Relaxed structures: amorphous Sn52Ge30In18 oxide

A learned potential made each cell by melting and quenching, and DFT then relaxed it at 0 K.

A cell of the glass, with its volume free (Ge10In6O65Sn18), relaxed in r2SCAN+rVV10:
99
Lattice="10.7274 0 0 0 10.7274 0 0 0 10.7274" pbc="T T T"
O 5.495 4.058 0.201
Ge 3.684 4.475 0.421
O 5.323 0.148 0.536
O 3.557 2.588 0.505
O 9.128 8.031 0.491
O 1.874 4.497 0.614
O 2.562 0.246 0.758
Sn 8.235 9.9 0.84
O 8.517 1.149 0.867
O 0.821 8.899 0.889
O 0.668 1.911 1.04
O 7.139 6.043 1.447
In 0.101 3.865 1.629
Ge 4.048 10.164 1.572
O 3.896 5.624 1.738
Ge 10.351 7.834 1.856
O 6.407 2.324 1.982
Sn 5.379 6.852 1.96
O 8.756 3.881 2.125
O 0.057 6.022 2.053
In 0.839 0.113 2.303
Ge 8.183 2.184 2.263
O 4.921 8.723 2.416
O 9.785 9.655 2.396
O 2.631 9.633 2.712
O 7.341 9.729 2.702
O 4.578 0.478 3.1
O 8.949 7.413 3.218
In 7.86 5.522 3.338
O 0.755 7.874 3.409
O 9.291 1.677 3.504
O 0.938 4.11 3.579
Ge 0.931 5.965 3.685
Sn 5.392 2.282 3.809
Ge 8.599 9.031 3.841
O 3.711 3.228 3.881
O 6.054 6.599 3.859
O 1.31 1.048 3.994
Sn 2.712 8.157 3.96
O 2.666 6.206 4.063
O 6.656 3.851 4.172
Sn 5.759 9.977 4.182
O 6.817 1.007 4.474
Sn 1.97 2.71 4.664
O 9.662 9.895 5.013
O 4.349 8.646 5.099
O 7.206 8.859 5.069
O 10.712 6.015 5.187
In 8.81 1.215 5.433
O 8.029 5.546 5.573
O 4.828 0.239 5.934
Ge 6.786 4.112 5.942
O 1.803 8.262 5.877
O 0.2 2.791 5.953
In 6.215 7.176 5.976
Sn 9.84 4.526 6.064
O 5.6 2.777 6.335
O 1.805 0.096 6.417
O 8.309 3.181 6.394
O 2.716 2.553 6.579
Sn 0.193 9.476 6.563
O 5.657 5.269 6.782
Sn 3.486 9.714 6.783
O 7.67 0.495 7.108
O 2.132 5.15 7.247
O 10.144 0.508 7.269
O 9.878 8.116 7.529
Sn 5.761 1.106 7.552
Sn 1.09 1.714 7.572
In 3.999 3.957 7.572
Sn 2.166 7.071 7.569
O 4.055 7.793 7.636
O 6.726 8.099 7.855
O 10.245 4.743 7.974
O 1.816 9.048 8.162
O 4.641 10.259 8.401
Ge 8.637 0.808 8.624
O 4.691 2.294 8.797
O 9.665 2.232 8.889
Sn 8.517 8.146 9
O 1.612 2.944 9.137
Ge 9.191 3.933 9.163
O 8.296 6.193 9.197
O 1.571 0.573 9.313
O 6.967 1.171 9.337
Sn 5.261 8.52 9.302
O 7.49 3.777 9.414
Sn 1.304 4.931 9.429
O 3.472 4.956 9.421
O 1.299 6.898 9.361
O 9.178 10.121 9.563
Sn 1.909 9.387 10.111
Sn 6.836 5.459 10.291
O 6.99 8.975 10.262
O 10.226 4.503 10.437
O 5.378 6.816 10.405
Ge 2.018 1.816 10.606
Sn 5.6 2.022 10.668
O 3.733 8.838 10.7

A cell of the glass, with its volume free (Ge11In6O67Sn18), relaxed in r2SCAN+rVV10:
102
Lattice="10.8214 0 0 0 10.8214 0 0 0 10.8214" pbc="T T T"
O 9.975 1.424 0.079
O 8.9 6.496 0.069
O 2.967 4.261 0.2
Ge 5.405 9.862 0.168
O 1.368 10.166 0.337
O 5.685 4.028 0.527
Sn 7.665 4.75 0.452
Sn 7.789 8.094 0.641
O 7.783 2.666 0.694
Sn 4.573 5.731 0.657
Sn 2.519 8.499 0.81
O 0.837 5.417 0.906
O 6.461 6.439 0.961
Ge 10.597 9.674 1.139
Sn 5.949 2.137 1.381
O 6.248 9.119 1.532
Ge 8.934 1.461 1.592
O 3.852 10.001 1.577
Sn 2.703 0.906 1.692
O 0.684 8.177 1.729
O 3.89 7.379 1.76
Ge 1.861 4.303 1.892
O 1.588 2.557 2.15
O 9.91 0.035 2.229
O 8.638 5.019 2.19
In 10.305 6.372 2.199
O 7.335 0.828 2.346
O 8.818 7.982 2.374
O 3.477 4.998 2.474
O 4.337 1.763 2.575
O 9.288 2.532 2.951
O 6.134 3.443 3.055
O 1.726 10.751 3.073
In 4.875 8.748 3.216
O 0.791 4.683 3.298
Sn 7.901 4.167 3.803
In 0.252 2.7 3.997
Ge 3.502 5.728 4.129
O 6.682 9.061 4.179
O 9.941 6.65 4.278
O 2.109 6.774 4.293
Sn 8.341 7.878 4.323
In 7.553 0.167 4.351
O 7.236 6.04 4.442
O 4.834 6.858 4.51
Sn 5.016 2.6 4.563
O 3.412 9.294 4.692
Ge 2.194 10.78 4.762
O 3.635 4.162 4.919
O 9.236 9.678 4.893
O 9.546 3.932 5.01
O 3.049 1.534 5.118
O 5.785 0.867 5.213
O 0.593 0.991 5.211
O 7.056 3.26 5.369
Ge 2.177 7.991 5.637
O 8.88 1.289 5.662
Sn 10.707 5.496 5.704
O 1.29 9.56 5.758
O 1.04 3.853 5.879
Ge 6.116 6.643 5.862
Ge 10.11 0.002 5.98
O 7.589 7.644 6.237
O 0.577 7.241 6.387
Sn 2.668 3.056 6.594
O 4.673 2.774 6.691
Sn 8.564 3.028 6.724
O 5.665 5.213 6.684
O 3.146 7.027 6.756
O 9.244 5.043 7.144
Sn 5.778 1.117 7.328
O 7.317 10.65 7.266
O 5.492 7.856 7.422
O 10.254 10.33 7.623
Sn 7.173 8.846 7.916
O 9.934 2.334 8.004
O 6.978 2.673 7.998
O 4.555 10.617 8.016
O 2.266 1.797 8.12
In 0.072 8.451 8.072
O 2.656 4.366 8.324
Sn 5.614 4.295 8.41
O 8.847 7.876 8.444
O 2.084 8.922 8.427
Sn 3.787 7.631 8.541
Sn 9.062 5.93 8.922
O 0.189 6.429 8.897
In 2.751 10.767 8.968
O 4.627 2.816 9.261
O 7.207 5.184 9.267
O 4.68 5.951 9.414
Ge 2.863 2.876 9.56
Ge 10.157 2.663 9.687
Sn 1.492 5.315 9.809
O 1.006 3.286 9.929
O 6.68 8.972 9.902
O 9.425 4.212 10.094
O 4.021 9.059 10.121
O 2.56 6.987 10.229
O 2.892 1.369 10.585
O 5.649 0.738 10.779
O 9.388 9.231 10.799

A cell of the glass, with its volume free (Ge10In6O65Sn18), relaxed in r2SCAN+rVV10:
99
Lattice="10.7184 0 0 0 10.7184 0 0 0 10.7184" pbc="T T T"
Sn 5.711 6.277 0.029
O 5.866 8.317 0.137
O 8.278 9.77 0.19
O 8.434 6.869 0.419
O 0.198 9.204 0.354
O 5.886 0.698 0.542
Sn 2.332 5.895 0.532
O 9.892 3.695 0.785
Ge 9.003 2.23 1.006
O 2.477 0.933 1.172
O 4.218 5.557 1.221
O 0.359 6.013 1.195
O 2.035 3.999 1.277
Sn 6.715 9.635 1.379
O 6.671 5.336 1.514
In 1.893 9.606 1.474
O 4.792 2.866 1.582
O 9.683 0.801 1.778
O 7.518 2.649 1.806
O 2.384 7.506 1.779
Ge 6.059 1.773 2.222
Sn 2.85 2.46 2.364
Sn 0.272 4.341 2.368
Sn 8.219 6.454 2.396
O 7.075 8.192 2.721
Sn 5.191 4.676 2.816
O 3.849 9.158 2.929
O 6.247 0.116 2.974
O 0.918 2.502 3.162
O 9.181 4.826 3.196
O 0.94 9.987 3.313
Ge 3.152 7.571 3.355
Sn 10.452 0.919 3.707
O 1.279 5.376 3.736
O 9.384 7.612 3.65
O 3.841 1.272 3.805
O 3.603 3.821 3.766
O 4.394 6.441 3.819
O 6.08 2.834 3.853
O 6.785 5.534 3.996
O 8.897 1.895 4.407
In 7.969 3.664 4.525
Sn 0.244 8.473 4.524
Sn 4.593 10.217 4.451
O 2.03 7.647 4.689
In 7.796 8.723 4.728
O 9.55 9.972 4.729
O 5.693 8.623 5.156
Sn 4.474 2.62 5.291
Ge 0.943 5.333 5.422
Sn 5.65 6.56 5.453
O 3.049 10.072 5.647
O 0.548 0.984 5.7
O 5.585 0.669 5.782
O 10.694 3.876 5.81
O 5.245 4.475 5.855
O 10.421 6.506 5.92
O 7.576 6.955 6.114
O 2.661 2.601 6.287
O 7.846 10.048 6.417
O 2.307 5.408 6.466
O 0.498 9.139 6.517
Ge 0.675 2.487 6.681
O 7.704 4.103 6.789
Sn 9.752 10.618 6.808
Ge 2.131 9.719 7.026
Sn 8.92 5.813 7.114
O 4.803 6.536 7.256
Ge 6.322 10.519 7.261
O 9.737 1.852 7.392
O 4.838 2.631 7.539
Sn 5.675 4.596 7.854
O 2.857 8.355 7.866
O 1.843 0.328 8.114
Ge 3.044 2.986 8.051
Sn 2.881 6.351 8.079
O 7.081 1.15 8.188
O 6.385 8.93 8.208
O 4.777 0.063 8.324
O 1.277 3.077 8.257
Sn 8.365 2.769 8.514
O 9.416 7.101 8.524
O 3.726 4.54 8.696
O 9.417 4.476 8.658
O 9.503 9.956 8.706
O 6.659 5.939 9.05
In 4.476 8.88 9.223
In 8.043 8.357 9.338
Sn 5.469 1.606 9.446
O 6.526 3.361 9.414
O 1.421 6.014 9.463
O 3.393 2.005 9.599
Ge 2.18 0.661 9.948
O 3.89 6.898 9.855
O 8.718 1.576 10.132
O 0.483 1.075 10.176
In 10.016 5.822 10.154
O 2.974 9.818 10.334
Ge 9.961 10.507 10.4

A cell of the glass, with its volume free (Ge10In6O63Sn17), relaxed in r2SCAN+rVV10:
96
Lattice="10.6983 0 0 0 10.6983 0 0 0 10.6983" pbc="T T T"
O 6.535 0.506 0.112
O 1.18 4.077 0.061
Sn 8.258 4.683 0.179
Sn 6.304 7.149 0.462
O 3.922 3.323 0.84
O 9.089 0.946 0.902
O 7.245 2.85 0.908
In 2.138 10.225 1.138
O 7.675 8.618 1.17
O 4.205 0.202 1.28
O 2.426 6.719 1.287
Sn 9.423 9.632 1.267
In 0.633 5.554 1.409
O 1.646 1.577 1.558
In 5.479 1.763 1.624
O 7.293 5.749 1.607
O 9.501 4.058 1.736
O 5.33 8.029 2.088
O 0.509 9.612 2.218
Ge 3.686 4.221 2.313
Sn 8.655 2.32 2.468
O 9.999 6.79 2.491
O 1.98 4.128 2.814
O 4.485 5.637 2.795
Sn 3.496 7.348 3.039
Sn 6.972 8.787 3.091
O 3.056 9.343 3.123
O 7.133 1.167 3.153
O 4.773 3.011 3.204
O 8.93 9.382 3.296
Sn 1.451 2.272 3.417
In 8.514 5.517 3.362
O 10.202 1.894 3.705
Sn 0.155 8.199 3.651
O 1.751 7.046 3.952
O 8.349 3.536 4.107
O 2.854 1.163 4.239
O 7.388 7.144 4.214
O 6.029 9.807 4.473
Ge 2.619 10.179 4.59
O 6.282 4.878 4.691
O 0.831 9.841 4.774
Ge 5.201 3.503 4.875
O 10.062 5.102 4.885
O 4.563 7.456 4.866
Sn 7.022 0.644 5.207
Ge 6.01 6.528 5.179
O 0.988 2.986 5.301
Ge 9.814 3.188 5.251
O 3.691 4.175 5.375
O 10.386 7.747 5.589
O 5.786 2.135 5.759
O 8.484 1.801 5.992
Ge 0.058 6.114 6.163
O 3.166 9.704 6.159
Ge 0.101 9.751 6.438
O 9.059 9.944 6.351
Sn 2.396 3.53 6.709
O 0.815 0.635 6.877
O 1.49 5.338 6.851
O 6.248 7.047 6.852
O 9.754 3.635 7.024
In 4.835 8.669 6.962
O 6.579 10.203 7.015
O 3.469 1.753 7.142
O 6.752 4.51 7.29
Sn 7.945 3.011 7.574
O 9.895 6.193 7.726
O 0.802 8.922 7.846
Ge 8.103 9.9 7.867
Sn 2.341 0.116 7.992
O 3.985 7.025 8.145
O 4.224 4.079 8.178
Ge 4.74 2.377 8.272
Sn 5.552 5.696 8.383
O 4.178 10.114 8.37
O 6.444 2.031 8.521
O 1.602 3.061 8.488
O 8.448 8.443 8.703
O 8.6 0.625 8.823
In 0.364 4.707 8.863
Sn 10.28 7.685 9.077
O 1.314 6.61 9.388
O 8.657 3.106 9.555
O 7.145 5.897 9.674
O 4.131 1.665 9.755
O 5.849 8.504 9.774
O 1.739 0.584 9.868
Sn 3.096 7.062 10.029
Ge 7.897 1.498 10.235
Sn 4.863 10.141 10.245
O 9.83 5.857 10.375
O 4.735 5.976 10.435
Sn 2.3 2.467 10.461
O 10.55 8.947 10.545
O 3.166 8.956 10.559

A cell of the glass, with its volume free (Ge10In6O65Sn18), relaxed in r2SCAN+rVV10:
99
Lattice="10.7173 0 0 0 10.7173 0 0 0 10.7173" pbc="T T T"
O 0.295 1.593 0.044
O 7.682 0.22 0.199
In 8.613 2.128 0.335
Ge 5.992 3.755 0.269
O 5.436 2.002 0.414
O 10.024 9.663 0.409
O 0.605 7.399 0.629
O 5.945 5.518 0.671
O 7.242 8.481 0.656
Sn 3.833 6.174 0.821
Ge 1.04 9.228 0.938
O 2.856 8.707 0.963
O 8.709 5.979 1.111
O 4.043 4.182 1.298
O 9.842 3.234 1.596
Sn 8.442 9.776 1.7
O 1.936 2.754 1.876
O 7.034 3.208 1.865
Sn 4.489 9.48 1.879
O 1.256 10.516 2.123
Sn 0.272 1.523 2.202
Ge 0.942 6.613 2.214
O 4.041 0.59 2.285
O 9.075 0.852 2.282
O 5.076 7.584 2.303
O 2.638 6.36 2.432
Sn 5.785 1.571 2.5
Sn 8.65 4.613 2.488
O 6.442 10.192 2.54
Ge 3.249 3.555 2.76
O 0.027 5.275 2.782
O 0.452 8.15 2.997
O 8.455 8.918 3.537
O 4.62 2.836 3.585
O 7.335 5.888 3.628
Ge 5.8 6.772 3.717
O 0.39 2.019 4.129
O 2.449 4.263 4.143
O 4.62 5.558 4.084
Ge 9.973 8.352 4.301
O 6.609 1.36 4.363
O 9.016 4.127 4.453
In 0.416 4.206 4.583
Sn 6.566 9.959 4.606
O 4.6 10.046 4.845
O 9.844 6.743 4.918
O 6.194 7.906 4.984
Ge 3.407 5.418 5.387
O 10.367 9.659 5.357
In 5.551 2.81 5.576
Sn 8.28 5.664 5.586
Sn 0.372 0.725 5.69
O 1.714 6.097 5.67
O 2.334 0.93 5.774
O 6.463 5.011 6.241
O 9.396 1.635 6.327
O 3.914 3.988 6.318
O 7.404 9.971 6.338
O 0.849 3.575 6.502
O 3.887 6.776 6.498
O 2.088 9.075 6.535
Sn 3.7 10.304 6.589
O 8.068 7.321 6.791
Ge 2.045 7.381 6.903
O 4.536 1.5 7.027
O 6.99 2.493 7.107
In 2.588 2.576 7.128
In 5.897 7.371 7.212
O 8.87 4.57 7.341
Sn 7.934 0.741 7.452
O 0.106 7.297 7.636
Sn 10.128 3.06 7.768
O 4.682 8.925 7.79
O 0.73 1.296 7.861
Ge 9.118 8.036 8.033
Sn 6.97 4.217 8.133
O 9.449 9.829 8.152
O 3.335 0.056 8.725
O 2.325 7.192 8.681
O 6.378 0.412 8.769
O 6.605 6.054 8.77
O 7.278 8.518 8.863
O 9.075 1.664 8.966
Sn 4.674 1.56 9.172
O 2.919 2.621 9.189
O 5.319 3.581 9.202
O 0.177 4.275 9.244
Sn 0.002 0.15 9.37
Sn 0.575 6.328 9.486
O 9.286 7.002 9.508
Sn 3.447 8.871 9.48
O 1.408 9.527 9.864
Ge 6.695 9.769 9.978
O 7.648 3.767 10.093
O 4.55 7.329 10.144
Sn 7.447 6.684 10.487
In 1.613 3.353 10.572
O 5.03 9.885 10.639
O 2.047 5.401 10.651

A cell of the glass, with its volume free (Ge10In6O63Sn17), relaxed in r2SCAN+rVV10:
96
Lattice="10.7366 0 0 0 10.7366 0 0 0 10.7366" pbc="T T T"
Sn 3.059 4.917 0.124
O 3.662 6.875 0.148
O 10.732 1.939 0.232
O 2.349 9.705 0.413
Sn 3.965 0.13 0.978
O 5.7 1.213 0.975
O 0.873 7.465 1.041
Sn 5.407 7.632 1.047
O 4.477 3.746 1.085
O 7.177 8.716 1.284
Ge 0.657 9.218 1.322
In 7.434 0.166 1.433
O 8.749 6.391 1.538
O 9.561 3.966 1.754
Ge 10.314 2.349 1.85
O 3.102 1.48 2.231
O 9.029 1.215 2.315
O 2.463 4.771 2.253
Ge 8.378 7.958 2.275
O 9.705 9.012 2.531
O 4.726 9.825 2.555
O 0.942 10.345 2.647
Sn 4.034 3.2 2.949
O 5.089 7.196 2.914
Sn 9.137 5.268 3.176
O 2.232 7.614 3.239
O 0.599 2.336 3.255
Ge 1.78 5.942 3.421
O 7.329 10.442 3.523
O 5.54 2.133 3.728
Sn 1.946 0.894 3.831
O 0.076 5.949 3.791
O 7.988 7.09 3.802
O 4.869 4.756 3.885
Sn 3.869 8.424 3.943
In 9.537 10.67 3.923
O 7.668 4.168 4.018
Sn 5.511 0.242 4.174
O 2.878 2.611 4.58
O 3.446 10.418 4.619
O 2.33 5.494 5.11
O 5.652 8.974 5.067
Ge 5.963 4.577 5.199
O 0.648 0.267 5.295
O 9.246 1.623 5.255
Ge 8.388 3.09 5.309
O 8.917 9.302 5.474
Sn 7.292 7.876 5.557
O 0.839 8.028 5.75
O 3.552 7.96 5.946
O 9.393 4.292 5.999
O 6.302 6.116 6.02
O 6.808 3.068 6.056
O 5.535 0.582 6.245
Sn 2.749 3.768 6.174
O 8.873 6.966 6.447
Ge 10.053 8.331 6.434
O 4.761 3.916 6.459
Sn 0.045 1.383 6.826
Sn 2.062 6.86 6.789
Ge 5.338 2.192 7.039
O 0.978 3.19 6.957
Sn 4.832 9.292 7.011
O 3.487 2.076 7.343
O 6.85 8.888 7.39
O 0.335 5.857 7.592
O 2.671 5.131 7.697
Sn 9.105 5.36 7.669
O 9.135 1.097 7.879
O 9.992 8.858 8.091
O 4.544 7.615 8.282
O 3.618 10.115 8.302
O 1.17 0.737 8.367
O 7.358 4.905 8.447
In 8.304 9.961 8.545
O 6.127 2 8.557
Ge 1.002 4.406 8.611
In 5.592 5.911 8.585
O 1.748 7.848 8.638
Ge 2.587 1.609 8.833
O 9.972 3.877 8.88
O 2.055 3.218 9.503
O 4.548 4.339 9.453
O 9.225 6.519 9.456
Sn 3.304 8.587 9.643
In 9.07 2.088 9.756
Sn 0.155 7.489 9.87
O 3.765 1.397 10.112
O 1.264 5.491 10.077
O 7.954 0.324 10.186
Sn 5.54 2.724 10.334
In 8.089 5.195 10.628
O 6.345 6.355 10.598
O 10.363 9.347 10.598
O 7.484 3.223 10.724
O 4.921 9.273 10.685
